Relaxed structures from a DFT study of Au on Mo's site at the 1/2⟨111⟩ 71° mixed dislocation in Mo (Im-3m)

They can include metastable forms and reference structures, such as a clean host or a free molecule. Learned potentials proposed many of the starting structures, and made any amorphous part.

The defect in the dipole's cell (AuMo608), relaxed in PBEsol with the first 411 atoms held:
609
Lattice="37.2058 0 -0.4518 1.2365 31.0146 0.4354 0 0 8.1315" pbc="T T T"
Mo 25.064 1.937 -0.149
Mo 32.927 1.933 -0.083
Mo 28.993 4.07 -0.117
Mo 36.82 4.25 -0.085
Mo 21.181 4.267 -0.144
Mo 25.13 6.333 -0.12
Mo 32.86 6.316 -0.112
Mo 17.371 6.608 -0.111
Mo 28.992 8.49 -0.117
Mo 36.648 8.634 -0.127
Mo 21.357 8.67 -0.1
Mo 13.905 9.036 0.001
Mo 17.725 11.089 -0.047
Mo 14.124 13.567 0.037
Mo 17.855 15.637 0.018
Mo 10.41 11.468 0.111
Mo 10.399 15.875 0.106
Mo 6.924 9.01 0.228
Mo 6.688 13.537 0.182
Mo 22.271 30.952 0.219
Mo 3.434 6.584 0.337
Mo 3.089 11.046 0.273
Mo 30.23 30.675 0.32
Mo 3.693 2.279 0.429
Mo 7.634 4.643 0.438
Mo 38.205 30.953 0.424
Mo 7.77 0.3 0.521
Mo 15.705 0.194 0.643
Mo 11.747 2.535 0.604
Mo 19.779 2.158 0.719
Mo 15.888 4.507 0.737
Mo 11.963 6.821 0.708
Mo 27.685 1.873 0.775
Mo 35.569 2.031 0.842
Mo 31.592 4.093 0.797
Mo 23.794 4.17 0.767
Mo 27.705 6.286 0.785
Mo 35.445 6.386 0.794
Mo 19.969 6.503 0.786
Mo 31.546 8.502 0.784
Mo 23.896 8.584 0.795
Mo 16.336 8.886 0.841
Mo 20.198 10.967 0.831
Mo 16.582 13.432 0.902
Mo 5.072 28.987 0.946
Mo 9.275 9.206 1.041
Mo 12.848 11.391 0.952
Mo 9.16 13.642 1.036
Mo 12.898 15.846 0.98
Mo 16.654 17.957 0.961
Mo 9.136 18.08 1.014
Mo 5.331 20.204 1.024
Mo 12.914 20.298 0.997
Mo 16.745 22.435 0.993
Mo 9.094 22.517 1.004
Mo 5.196 24.632 0.994
Mo 12.935 24.733 1.003
Mo 16.847 26.849 1.021
Mo 9.049 26.926 0.991
Mo 12.955 29.146 1.013
Mo 5.542 11.198 1.137
Mo 5.418 15.718 1.07
Mo 20.862 28.861 1.069
Mo 24.936 30.825 1.146
Mo 6.079 6.699 1.244
Mo 1.978 8.735 1.219
Mo 2.253 4.361 1.279
Mo 32.871 30.719 1.268
Mo 2.436 0.066 1.365
Mo 6.379 2.417 1.367
Mo 36.948 28.74 1.36
Mo 10.411 0.344 1.469
Mo 10.405 4.759 1.465
Mo 18.37 0.067 1.57
Mo 22.428 2.039 1.639
Mo 14.434 2.425 1.569
Mo 30.302 1.872 1.702
Mo 26.396 4.1 1.68
Mo 34.199 4.157 1.712
Mo 18.549 4.379 1.656
Mo 30.28 6.28 1.691
Mo 22.553 6.41 1.687
Mo 14.726 6.717 1.691
Mo 26.442 8.519 1.693
Mo 34.1 8.553 1.686
Mo 18.83 8.77 1.719
Mo 22.694 10.862 1.719
Mo 15.277 11.234 1.798
Mo 19.039 13.299 1.776
Mo 19.135 17.845 1.843
Mo 11.562 9.219 1.891
Mo 11.65 13.653 1.893
Mo 7.902 15.827 1.942
Mo 15.384 15.757 1.855
Mo 11.649 18.09 1.903
Mo 15.437 20.244 1.889
Mo 7.852 20.278 1.916
Mo 19.283 22.349 1.888
Mo 3.993 22.384 1.915
Mo 11.648 22.529 1.905
Mo 7.78 24.703 1.9
Mo 15.511 24.686 1.909
Mo 3.821 26.769 1.873
Mo 19.46 26.752 1.932
Mo 11.648 26.949 1.905
Mo 7.714 29.086 1.871
Mo 15.577 29.082 1.937
Mo 7.973 11.368 1.982
Mo 4.231 13.387 2.03
Mo 4.138 17.908 1.959
Mo 23.527 28.731 1.992
Mo 0.83 6.478 2.149
Mo 4.482 8.855 2.097
Mo 0.609 10.919 2.105
Mo 27.591 30.718 2.084
Mo 1.02 2.149 2.216
Mo 4.919 4.491 2.198
Mo 8.834 6.815 2.218
Mo 35.532 30.827 2.206
Mo 5.109 0.192 2.293
Mo 9.07 2.532 2.331
Mo 13.05 0.301 2.416
Mo 17.114 2.289 2.507
Mo 13.177 4.653 2.495
Mo 25.064 1.937 2.562
Mo 32.927 1.933 2.628
Mo 28.993 4.07 2.593
Mo 36.82 4.25 2.625
Mo 21.181 4.267 2.567
Mo 25.13 6.333 2.59
Mo 32.86 6.316 2.599
Mo 17.371 6.608 2.6
Mo 28.992 8.49 2.594
Mo 36.648 8.634 2.584
Mo 21.357 8.67 2.61
Mo 13.905 9.036 2.712
Mo 17.725 11.089 2.663
Mo 14.124 13.567 2.748
Mo 17.855 15.637 2.729
Mo 2.414 28.87 2.735
Mo 10.41 11.467 2.822
Mo 10.399 15.875 2.816
Mo 6.629 18.014 2.839
Mo 14.158 18.044 2.789
Mo 17.947 20.157 2.78
Mo 10.383 20.311 2.812
Mo 6.541 22.465 2.813
Mo 14.199 22.5 2.805
Mo 18.088 24.609 2.811
Mo 10.36 24.739 2.807
Mo 6.441 26.862 2.786
Mo 14.244 26.919 2.819
Mo 10.339 29.147 2.796
Mo 6.924 9.01 2.939
Mo 6.688 13.537 2.893
Mo 18.212 28.98 2.86
Mo 22.271 30.952 2.93
Mo 3.434 6.584 3.047
Mo 3.089 11.046 2.983
Mo 30.23 30.675 3.031
Mo 3.693 2.279 3.139
Mo 7.634 4.643 3.148
Mo 38.205 30.953 3.135
Mo 7.77 0.3 3.232
Mo 11.747 2.535 3.315
Mo 15.705 0.194 3.353
Mo 19.779 2.158 3.43
Mo 15.888 4.507 3.448
Mo 11.963 6.821 3.419
Mo 27.685 1.873 3.485
Mo 31.592 4.093 3.508
Mo 23.794 4.17 3.477
Mo 27.705 6.286 3.495
Mo 35.445 6.386 3.505
Mo 19.969 6.503 3.497
Mo 31.546 8.502 3.495
Mo 23.896 8.584 3.505
Mo 20.198 10.967 3.542
Mo 35.569 2.031 3.553
Mo 16.336 8.886 3.552
Mo 16.582 13.432 3.612
Mo 12.848 11.391 3.662
Mo 9.16 13.642 3.746
Mo 12.898 15.846 3.691
Mo 16.654 17.957 3.672
Mo 9.136 18.08 3.725
Mo 5.331 20.204 3.735
Mo 12.914 20.298 3.707
Mo 16.745 22.435 3.704
Mo 9.094 22.517 3.714
Mo 5.196 24.632 3.704
Mo 12.935 24.733 3.714
Mo 16.847 26.849 3.732
Mo 9.049 26.926 3.701
Mo 5.072 28.987 3.657
Mo 12.955 29.146 3.724
Mo 9.274 9.205 3.752
Mo 5.542 11.198 3.848
Mo 5.418 15.718 3.78
Mo 20.862 28.861 3.78
Mo 1.978 8.735 3.929
Mo 24.936 30.825 3.857
Mo 2.253 4.361 3.99
Mo 6.079 6.699 3.954
Mo 32.871 30.719 3.978
Mo 2.436 0.066 4.075
Mo 6.379 2.417 4.078
Mo 36.948 28.74 4.071
Mo 10.411 0.344 4.179
Mo 10.405 4.759 4.176
Mo 18.37 0.067 4.28
Mo 22.428 2.039 4.349
Mo 14.434 2.425 4.279
Mo 30.302 1.872 4.413
Mo 26.396 4.1 4.39
Mo 34.199 4.157 4.423
Mo 18.549 4.379 4.367
Mo 30.28 6.28 4.402
Mo 22.553 6.41 4.398
Mo 14.726 6.717 4.402
Mo 26.442 8.519 4.404
Mo 34.1 8.553 4.396
Mo 18.83 8.77 4.429
Mo 22.694 10.862 4.429
Mo 15.277 11.234 4.509
Mo 19.039 13.299 4.487
Mo 11.562 9.219 4.602
Mo 11.65 13.653 4.603
Mo 15.384 15.757 4.565
Mo 19.135 17.845 4.553
Mo 11.649 18.09 4.613
Mo 15.437 20.244 4.6
Mo 7.852 20.278 4.627
Mo 19.283 22.349 4.599
Mo 3.993 22.384 4.626
Mo 11.648 22.529 4.616
Mo 7.78 24.703 4.61
Mo 15.511 24.686 4.619
Mo 3.821 26.769 4.584
Mo 19.46 26.752 4.642
Mo 11.648 26.949 4.616
Mo 7.714 29.086 4.581
Mo 15.577 29.082 4.647
Mo 7.973 11.368 4.693
Mo 4.231 13.387 4.741
Mo 7.902 15.827 4.653
Mo 4.138 17.908 4.669
Mo 23.527 28.731 4.703
Mo 4.482 8.855 4.808
Mo 0.609 10.919 4.816
Mo 27.591 30.718 4.794
Mo 1.02 2.149 4.926
Mo 4.919 4.491 4.909
Mo 0.83 6.478 4.86
Mo 8.834 6.815 4.928
Mo 35.532 30.827 4.917
Mo 5.109 0.192 5.004
Mo 9.07 2.532 5.041
Mo 13.05 0.301 5.126
Mo 17.114 2.289 5.218
Mo 13.177 4.653 5.205
Mo 25.064 1.937 5.272
Mo 32.927 1.933 5.338
Mo 28.993 4.07 5.304
Mo 36.82 4.25 5.336
Mo 21.181 4.267 5.277
Mo 25.13 6.333 5.301
Mo 32.86 6.316 5.309
Mo 17.371 6.608 5.31
Mo 28.992 8.49 5.304
Mo 36.648 8.634 5.294
Mo 21.357 8.67 5.321
Mo 13.905 9.036 5.422
Mo 17.725 11.089 5.374
Mo 17.855 15.637 5.439
Mo 2.414 28.87 5.445
Mo 10.41 11.467 5.532
Mo 14.124 13.567 5.459
Mo 10.399 15.875 5.527
Mo 14.158 18.044 5.5
Mo 17.947 20.157 5.49
Mo 10.383 20.311 5.522
Mo 6.541 22.465 5.524
Mo 14.199 22.5 5.516
Mo 18.088 24.609 5.522
Mo 10.36 24.739 5.518
Mo 6.441 26.862 5.497
Mo 14.244 26.919 5.529
Mo 10.339 29.147 5.507
Mo 6.924 9.01 5.649
Mo 6.688 13.537 5.603
Mo 6.629 18.014 5.55
Mo 18.212 28.98 5.57
Mo 22.271 30.952 5.64
Mo 3.089 11.046 5.694
Mo 30.23 30.675 5.741
Mo 3.693 2.279 5.85
Mo 3.434 6.584 5.758
Mo 38.205 30.953 5.845
Mo 7.77 0.3 5.942
Mo 7.634 4.642 5.859
Mo 11.747 2.535 6.025
Mo 15.705 0.194 6.064
Mo 19.779 2.158 6.14
Mo 11.963 6.821 6.129
Mo 27.685 1.873 6.196
Mo 31.592 4.093 6.218
Mo 23.794 4.17 6.188
Mo 15.888 4.507 6.158
Mo 27.705 6.286 6.206
Mo 35.445 6.386 6.215
Mo 19.969 6.503 6.207
Mo 31.546 8.502 6.205
Mo 23.896 8.584 6.216
Mo 35.569 2.031 6.263
Mo 16.336 8.886 6.262
Mo 20.198 10.967 6.252
Mo 16.582 13.432 6.323
Mo 12.848 11.39 6.373
Mo 12.898 15.846 6.401
Mo 16.654 17.957 6.382
Mo 9.136 18.08 6.435
Mo 5.331 20.204 6.445
Mo 12.914 20.298 6.418
Mo 16.745 22.435 6.415
Mo 9.094 22.517 6.425
Mo 5.196 24.632 6.415
Mo 12.935 24.733 6.424
Mo 16.847 26.849 6.442
Mo 9.049 26.926 6.412
Mo 5.072 28.987 6.367
Mo 12.955 29.146 6.434
Mo 9.274 9.206 6.463
Mo 9.16 13.642 6.457
Mo 5.418 15.718 6.491
Mo 20.862 28.861 6.49
Mo 1.978 8.735 6.64
Mo 5.542 11.198 6.558
Mo 24.936 30.826 6.567
Mo 2.253 4.361 6.7
Mo 6.079 6.699 6.665
Mo 32.871 30.719 6.689
Mo 2.436 0.066 6.786
Mo 6.379 2.417 6.789
Mo 36.948 28.74 6.781
Mo 10.411 0.344 6.89
Mo 10.405 4.758 6.887
Mo 18.37 0.067 6.991
Mo 14.434 2.425 6.99
Mo 30.302 1.872 7.124
Mo 22.428 2.039 7.06
Mo 26.396 4.1 7.101
Mo 34.199 4.157 7.134
Mo 18.549 4.379 7.078
Mo 30.28 6.28 7.113
Mo 22.553 6.41 7.109
Mo 14.726 6.717 7.113
Mo 26.442 8.519 7.115
Mo 34.1 8.553 7.107
Mo 18.83 8.77 7.14
Mo 22.694 10.862 7.14
Mo 15.277 11.234 7.22
Mo 19.039 13.299 7.198
Mo 11.562 9.219 7.313
Mo 11.65 13.653 7.314
Mo 15.384 15.757 7.276
Mo 19.135 17.845 7.264
Mo 11.649 18.09 7.324
Mo 15.437 20.244 7.311
Mo 7.852 20.278 7.338
Mo 19.283 22.349 7.31
Mo 3.993 22.384 7.337
Mo 11.648 22.529 7.327
Mo 7.78 24.703 7.321
Mo 15.511 24.686 7.33
Mo 3.821 26.769 7.295
Mo 11.648 26.949 7.327
Mo 7.714 29.086 7.292
Mo 7.973 11.368 7.404
Mo 7.902 15.827 7.364
Mo 4.138 17.908 7.38
Mo 19.46 26.752 7.353
Mo 23.527 28.731 7.413
Mo 15.577 29.082 7.358
Mo 4.482 8.855 7.519
Mo 0.609 10.919 7.527
Mo 4.231 13.387 7.452
Mo 27.591 30.718 7.504
Mo 1.02 2.149 7.637
Mo 4.919 4.491 7.62
Mo 0.83 6.478 7.571
Mo 8.834 6.815 7.639
Mo 35.532 30.827 7.627
Mo 5.109 0.192 7.715
Mo 13.05 0.301 7.837
Mo 9.07 2.532 7.752
Mo 17.114 2.289 7.929
Mo 13.177 4.653 7.916
Mo 14.158 18.044 8.211
Mo 17.947 20.157 8.201
Mo 10.383 20.311 8.233
Mo 6.541 22.465 8.235
Mo 14.199 22.5 8.227
Mo 18.088 24.609 8.233
Mo 10.36 24.739 8.229
Mo 6.441 26.862 8.208
Mo 14.244 26.919 8.24
Mo 2.414 28.87 8.156
Mo 10.339 29.147 8.218
Mo 6.629 18.014 8.261
Mo 18.212 28.98 8.281
Mo 36.504 13.111 -0.171
Mo 32.789 10.74 -0.128
Mo 25.203 10.774 -0.101
Mo 28.992 12.928 -0.115
Mo 21.506 13.174 -0.054
Mo 32.739 15.189 -0.149
Mo 25.258 15.264 -0.068
Mo 28.961 17.305 -0.081
Mo 21.602 17.72 0.01
Mo 25.362 19.785 -0.007
Mo 21.811 22.249 0.069
Mo 25.915 24.299 0.093
Mo 22.091 26.64 0.132
Mo 2.95 15.58 0.201
Mo 26.206 28.595 0.219
Mo 30.236 26.26 0.323
Mo 34.262 28.603 0.421
Mo 34.56 24.32 0.546
Mo 35.222 15.3 0.72
Mo 31.468 17.41 0.731
Mo 35.123 19.823 0.668
Mo 31.363 21.76 0.732
Mo 27.726 10.719 0.792
Mo 35.31 10.815 0.765
Mo 31.506 12.938 0.775
Mo 23.986 13.061 0.827
Mo 27.733 15.152 0.814
Mo 27.835 19.632 0.797
Mo 20.32 15.509 0.893
Mo 24.061 17.586 0.885
Mo 24.306 22.133 0.944
Mo 20.443 20.052 0.957
Mo 1.459 22.285 1.024
Mo 20.671 24.516 1.001
Mo 1.184 26.658 0.961
Mo 1.668 17.775 1.084
Mo 28.653 24.231 1.097
Mo 24.753 26.513 1.051
Mo 1.772 13.242 1.159
Mo 28.894 28.486 1.184
Mo 33.007 26.375 1.351
Mo 37.556 19.974 1.524
Mo 37.207 24.436 1.454
Mo 37.691 15.438 1.59
Mo 33.954 17.475 1.616
Mo 33.711 22.02 1.568
Mo 30.257 10.707 1.687
Mo 26.481 12.972 1.713
Mo 34.012 13.004 1.659
Mo 30.243 15.139 1.685
Mo 26.518 17.455 1.749
Mo 30.241 19.55 1.721
Mo 22.786 15.382 1.769
Mo 22.914 19.931 1.832
Mo 26.737 21.985 1.785
Mo 23.269 24.412 1.898
Mo 27.462 26.374 2.01
Mo 31.57 28.487 2.167
Mo 31.801 24.189 2.273
Mo 35.725 26.529 2.3
Mo 36.158 22.165 2.406
Mo 36.505 13.11 2.539
Mo 32.733 15.204 2.549
Mo 36.411 17.632 2.472
Mo 32.672 19.649 2.53
Mo 32.788 10.738 2.582
Mo 25.204 10.776 2.609
Mo 28.99 12.926 2.596
Mo 25.256 15.259 2.641
Mo 28.99 17.36 2.608
Mo 29.082 21.808 2.61
Mo 21.506 13.174 2.655
Mo 21.601 17.718 2.719
Mo 25.379 19.786 2.686
Mo 2.825 20.099 2.847
Mo 21.81 22.25 2.778
Mo 25.915 24.306 2.804
Mo 2.605 24.541 2.802
Mo 22.092 26.64 2.842
Mo 2.95 15.581 2.911
Mo 26.207 28.593 2.931
Mo 30.236 26.26 3.034
Mo 34.262 28.601 3.132
Mo 34.562 24.325 3.26
Mo 35.223 15.298 3.432
Mo 35.084 19.82 3.377
Mo 27.727 10.718 3.503
Mo 35.309 10.815 3.476
Mo 31.506 12.936 3.485
Mo 23.984 13.062 3.539
Mo 27.748 15.185 3.525
Mo 31.481 17.37 3.462
Mo 27.789 19.627 3.534
Mo 31.366 21.821 3.457
Mo 20.321 15.509 3.604
Mo 24.059 17.588 3.594
Mo 20.444 20.051 3.667
Mo 24.306 22.134 3.654
Mo 1.458 22.285 3.736
Mo 20.672 24.515 3.712
Mo 1.183 26.657 3.672
Mo 1.666 17.775 3.796
Mo 28.682 24.182 3.801
Mo 24.751 26.514 3.762
Mo 1.771 13.242 3.87
Mo 28.895 28.484 3.897
Mo 33.01 26.384 4.056
Mo 37.553 19.973 4.23
Mo 37.208 24.435 4.165
Mo 37.691 15.437 4.3
Mo 33.952 17.484 4.32
Mo 30.221 19.548 4.345
Mo 33.717 22.011 4.274
Mo 30.258 10.707 4.397
Mo 26.482 12.974 4.42
Mo 34.013 13.002 4.367
Mo 30.239 15.139 4.39
Mo 22.786 15.383 4.479
Mo 26.516 17.445 4.452
Mo 22.912 19.931 4.539
Mo 26.744 21.995 4.492
Mo 23.27 24.412 4.608
Mo 27.465 26.365 4.716
Mo 31.571 28.489 4.879
Mo 31.832 24.236 4.977
Mo 35.723 26.529 5.012
Mo 36.158 22.164 5.117
Mo 36.409 17.631 5.182
Mo 32.789 10.739 5.293
Mo 25.204 10.776 5.32
Mo 28.99 12.928 5.306
Mo 36.504 13.109 5.251
Mo 32.748 15.172 5.26
Mo 29.003 17.399 5.338
Mo 32.627 19.652 5.268
Mo 29.085 21.744 5.334
Mo 21.505 13.173 5.366
Mo 25.256 15.261 5.353
Mo 21.599 17.719 5.431
Mo 25.339 19.788 5.395
Mo 21.808 22.25 5.489
Mo 25.917 24.302 5.518
Mo 2.606 24.541 5.513
Mo 2.951 15.58 5.622
Mo 2.826 20.1 5.558
Mo 22.091 26.64 5.553
Mo 26.207 28.595 5.641
Mo 30.235 26.259 5.744
Mo 34.262 28.603 5.844
Mo 34.562 24.318 5.971
Mo 35.22 15.303 6.141
Mo 35.1 19.82 6.07
Mo 27.726 10.72 6.213
Mo 35.311 10.813 6.186
Mo 31.504 12.938 6.196
Mo 23.986 13.062 6.248
Mo 27.742 15.169 6.224
Mo 31.511 17.315 6.152
Mo 27.706 19.624 6.222
Mo 31.392 21.883 6.16
Mo 20.321 15.509 6.314
Mo 24.06 17.586 6.305
Mo 20.442 20.052 6.378
Mo 24.305 22.134 6.364
Mo 1.457 22.284 6.445
Mo 20.672 24.515 6.422
Mo 1.183 26.657 6.383
Mo 1.665 17.776 6.505
Mo 28.68 24.189 6.489
Mo 24.752 26.513 6.472
Mo 1.771 13.242 6.579
Mo 28.893 28.482 6.605
Mo 33.01 26.38 6.774
Mo 37.553 19.972 6.94
Mo 37.208 24.436 6.874
Mo 37.692 15.436 7.011
Mo 33.957 17.48 7.032
Mo 33.721 22.004 6.987
Mo 30.257 10.707 7.108
Mo 26.482 12.973 7.13
Mo 34.013 13.003 7.081
Mo 30.241 15.134 7.103
Au 30.23 19.538 7.1
Mo 22.784 15.38 7.19
Mo 26.513 17.45 7.168
Mo 26.733 21.977 7.202
Mo 22.914 19.93 7.253
Mo 23.269 24.413 7.319
Mo 27.462 26.37 7.423
Mo 31.572 28.486 7.59
Mo 31.803 24.196 7.715
Mo 35.723 26.529 7.723
Mo 36.159 22.164 7.827
Mo 36.41 17.631 7.893
Mo 32.755 19.649 7.974
Mo 29.053 21.872 8.036
Mo 2.605 24.541 8.224
Mo 2.827 20.1 8.268
